Relaxed structures: I4/mcm W2B(101) on I-42m Cu2CdGeTe4(110)

5 cells of W2B(101) on 2 of Cu2CdGeTe4(110), with [10-1] along [1-11]; the film is strained by +4.4% and −1.6% in the plane and −0.7% along its normal. The learned potential PET-MAD placed the film on the substrate, for up to three pairs of terminations. DFT then relaxed up to 6 Å on each side of the interface, with the rest of the substrate held and the rest of the film rigid, and the same atoms of each slab alone.

The interface (35 B, 12 Cd, 24 Cu, 12 Ge, 48 Te and 70 W atoms), relaxed in r2SCAN+rVV10:
201
Lattice="7.3862 0 0 2.8641 14.0633 0 0 0 51.2" pbc="T T F"
Te 6.554 1.074 6.666
Te 4.293 8.106 6.666
Cu 4.335 0.611 7.468
Cu 2.074 7.643 7.468
Te 5.493 4.441 8.623
Te 3.232 11.473 8.623
Ge 7.362 -0.001 8.826
Ge 5.101 7.031 8.826
Te 2.536 0.737 9.09
Te 7.661 7.768 9.09
Cd 3.1 3.441 9.504
Cd 8.225 10.473 9.504
Te 6.14 0.991 10.962
Cu 6.117 3.588 10.968
Te 3.879 8.023 10.962
Cu 3.856 10.62 10.968
Cu 1.556 7.014 11.182
Cu 6.681 14.046 11.182
Te 1.21 4.488 11.252
Te 6.335 11.52 11.252
Cd 0 0 13.283
Te 2.683 0.89 13.283
Ge 2.563 3.516 13.283
Te 5.099 4.205 13.283
Cd 5.125 7.032 13.283
Te 7.808 7.922 13.283
Ge 7.688 10.547 13.283
Te 2.838 11.237 13.283
Te 1.234 4.484 15.334
Te 6.359 11.516 15.334
Cu 3.693 0 15.458
Cu 6.256 3.516 15.458
Cu 1.432 7.032 15.458
Cu 3.995 10.547 15.458
Te 6.058 0.968 15.582
Te 3.797 8 15.582
Ge 0 0 17.634
Te 2.537 0.689 17.634
Cd 2.563 3.516 17.634
Te 5.245 4.406 17.634
Ge 5.125 7.032 17.634
Te 7.662 7.721 17.634
Cd 7.688 10.547 17.634
Te 2.984 11.437 17.634
Te 6.058 0.968 19.685
Te 3.797 8 19.685
Cu 3.693 0 19.809
Cu 6.256 3.516 19.809
Cu 1.432 7.032 19.809
Cu 3.995 10.547 19.809
Te 1.234 4.484 19.933
Te 6.359 11.516 19.933
Cd 0 0 21.984
Te 2.683 0.89 21.984
Ge 2.563 3.516 21.984
Te 5.099 4.205 21.984
Cd 5.125 7.032 21.984
Te 7.808 7.922 21.984
Ge 7.688 10.547 21.984
Te 2.838 11.237 21.984
Te 1.234 4.484 24.035
Te 6.359 11.516 24.035
Cu 3.693 0 24.159
Cu 6.256 3.516 24.159
Cu 1.432 7.032 24.159
Cu 3.995 10.547 24.159
Te 6.058 0.968 24.284
Te 3.797 8 24.284
Ge 0 0 26.335
Te 2.537 0.689 26.335
Cd 2.563 3.516 26.335
Te 5.245 4.406 26.335
Ge 5.125 7.032 26.335
Te 7.662 7.721 26.335
Cd 7.688 10.547 26.335
Te 2.984 11.437 26.335
Cu 4.259 10.371 28.185
Cu 1.556 6.678 28.294
Cu 6.824 13.973 28.263
Cu 6.257 3.352 28.528
Te 3.763 7.945 28.467
Te 6.416 11.525 28.528
Te 6.311 0.777 28.606
Te 1.341 4.144 28.74
Cd 3.595 2.433 29.222
Te 5.171 4.591 30.602
Te 7.997 6.954 30.73
Te 8.393 11.125 30.947
Cd 4.533 7.564 31.242
Te 3.451 0.386 31.449
Te 4.486 11.412 31.495
Ge 6.949 9.042 31.798
Cu 3.467 2.874 31.903
Te 6.942 2.114 32.184
Ge 2.937 5.095 32.63
Cu 2.626 10.258 32.673
W 8.688 6.947 33.413
W 1.797 1.167 33.535
W 5.359 4.036 33.464
W 5.001 9.573 33.505
W 8.464 12.405 33.569
B 7.112 0.142 33.89
W 4.74 1.162 33.885
B 6.754 5.846 33.911
B 3.252 3.063 33.959
W 0.864 3.995 33.989
W 4.404 6.793 34.032
B 2.889 8.63 33.959
B 6.474 11.439 34.017
W 4.036 12.442 33.983
W 7.896 9.632 34.11
W 6.885 2.1 35.236
W 6.536 7.714 35.245
W 6.229 13.338 35.214
W 3.004 4.946 35.312
W 2.709 10.575 35.294
B 4.556 3.029 35.416
B 8.07 5.85 35.421
B 1.018 0.208 35.481
B 4.192 8.663 35.475
B 7.75 11.482 35.535
W 2.486 2.048 35.849
W 6.019 4.865 35.861
W 2.147 7.664 35.881
W 5.662 10.474 35.881
W 9.206 13.324 35.881
W 4.798 1.193 36.993
W 0.954 4.006 37.001
W 4.478 6.819 37.018
W 8.015 9.622 37.022
W 4.149 12.437 37.017
B 2.709 0.217 37.357
B 6.24 3.021 37.365
B 2.388 5.835 37.403
B 5.917 8.646 37.377
B 9.431 11.473 37.386
W 0.43 1.187 37.601
W 3.983 3.978 37.6
W 7.48 6.802 37.606
W 3.631 9.601 37.616
W 7.148 12.436 37.613
W 2.613 2.055 38.84
W 6.14 4.868 38.84
W 2.281 7.68 38.84
W 5.809 10.493 38.84
W 9.336 13.306 38.84
B 4.234 0.197 39.123
B 7.762 3.01 39.123
B 3.903 5.822 39.123
B 7.43 8.635 39.123
B 3.571 11.447 39.123
W 5.627 2.066 39.41
W 1.768 4.879 39.41
W 5.295 7.692 39.41
W 8.822 10.504 39.41
W 4.963 13.317 39.41
W 0.528 1.145 40.615
W 4.055 3.958 40.615
W 7.583 6.771 40.615
W 3.724 9.583 40.615
W 7.251 12.396 40.615
B 5.766 0.185 40.921
B 1.907 2.998 40.921
B 5.435 5.81 40.921
B 8.962 8.623 40.921
B 5.103 11.436 40.921
W 3.526 1.14 41.189
W 7.053 3.953 41.189
W 3.194 6.765 41.189
W 6.722 9.578 41.189
W 2.863 12.391 41.189
W 5.731 2.037 42.402
W 1.872 4.849 42.402
W 5.399 7.662 42.402
W 8.927 10.475 42.402
W 5.068 13.288 42.402
B 7.354 0.152 42.653
B 3.495 2.964 42.653
B 7.022 5.777 42.653
B 3.163 8.59 42.653
B 6.691 11.402 42.653
W 1.323 2.055 43.082
W 4.851 4.868 43.082
W 8.378 7.68 43.082
W 4.519 10.493 43.082
W 8.046 13.306 43.082
W 3.604 1.162 44.186
W 7.132 3.974 44.186
W 3.273 6.787 44.186
W 6.8 9.6 44.186
W 2.941 12.412 44.186
B 1.472 0.154 44.511
B 4.999 2.967 44.511
B 8.526 5.78 44.511
B 4.667 8.592 44.511
B 8.195 11.405 44.511
W 6.615 1.242 44.598
W 2.756 4.054 44.598
W 6.284 6.867 44.598
W 2.425 9.679 44.598
W 5.952 12.492 44.598

The strained slab of I4/mcm W2B(101) alone (35 B and 70 W atoms), relaxed in r2SCAN+rVV10:
105
Lattice="7.3862 0 0 2.8641 14.0633 0 0 0 24" pbc="T T F"
B 6.861 0.248 6.602
W 1.698 1.215 6.55
B 3.003 3.061 6.602
W 5.226 4.028 6.55
B 6.53 5.873 6.602
W 8.753 6.84 6.55
B 2.671 8.686 6.602
W 4.894 9.653 6.55
B 6.198 11.499 6.602
W 8.421 12.466 6.55
W 4.677 1.322 6.943
W 8.204 4.135 6.943
W 4.345 6.948 6.943
W 7.872 9.76 6.943
W 4.013 12.573 6.943
W 6.933 2.103 8.046
W 3.075 4.915 8.046
W 6.602 7.728 8.046
W 2.743 10.54 8.046
W 6.27 13.353 8.046
B 1.172 0.213 8.548
B 4.699 3.026 8.548
B 8.226 5.839 8.548
B 4.367 8.651 8.548
B 7.895 11.464 8.548
W 2.487 2.127 8.734
W 6.014 4.94 8.734
W 2.156 7.752 8.734
W 5.683 10.565 8.734
W 9.21 13.378 8.734
W 4.768 1.17 9.92
W 0.909 3.983 9.92
W 4.437 6.795 9.921
W 7.964 9.608 9.921
W 4.105 12.421 9.921
B 2.582 0.252 10.144
B 6.109 3.064 10.144
B 2.25 5.877 10.144
B 5.777 8.69 10.144
B 9.305 11.502 10.144
W 0.375 1.233 10.501
W 3.903 4.045 10.501
W 7.43 6.858 10.501
W 3.571 9.671 10.501
W 7.098 12.483 10.501
W 2.595 2.078 11.719
W 6.123 4.891 11.719
W 2.264 7.703 11.719
W 5.791 10.516 11.719
W 9.318 13.329 11.719
B 4.216 0.22 12.003
B 7.744 3.032 12.003
B 3.885 5.845 12.003
B 7.412 8.658 12.003
B 3.553 11.47 12.003
W 5.609 2.089 12.289
W 1.75 4.902 12.289
W 5.277 7.715 12.289
W 8.805 10.527 12.289
W 4.946 13.34 12.289
W 0.51 1.168 13.494
W 4.037 3.981 13.494
W 7.565 6.793 13.494
W 3.706 9.606 13.494
W 7.233 12.419 13.494
B 5.748 0.208 13.8
B 1.889 3.021 13.8
B 5.417 5.833 13.8
B 8.944 8.646 13.8
B 5.085 11.459 13.8
W 3.508 1.163 14.068
W 7.036 3.975 14.068
W 3.177 6.788 14.068
W 6.704 9.601 14.068
W 2.845 12.413 14.068
W 5.713 2.06 15.281
W 1.854 4.872 15.281
W 5.381 7.685 15.281
W 8.909 10.498 15.281
W 5.05 13.31 15.281
B 7.336 0.175 15.533
B 3.477 2.987 15.533
B 7.005 5.8 15.533
B 3.146 8.613 15.533
B 6.673 11.425 15.533
W 1.306 2.078 15.962
W 4.833 4.891 15.962
W 8.36 7.703 15.962
W 4.501 10.516 15.962
W 8.028 13.329 15.962
W 3.587 1.185 17.065
W 7.114 3.997 17.065
W 3.255 6.81 17.065
W 6.782 9.623 17.065
W 2.924 12.435 17.065
B 1.454 0.177 17.391
B 4.981 2.99 17.391
B 8.509 5.802 17.391
B 4.65 8.615 17.391
B 8.177 11.428 17.391
W 6.598 1.264 17.477
W 2.739 4.077 17.477
W 6.266 6.89 17.477
W 2.407 9.702 17.477
W 5.934 12.515 17.477
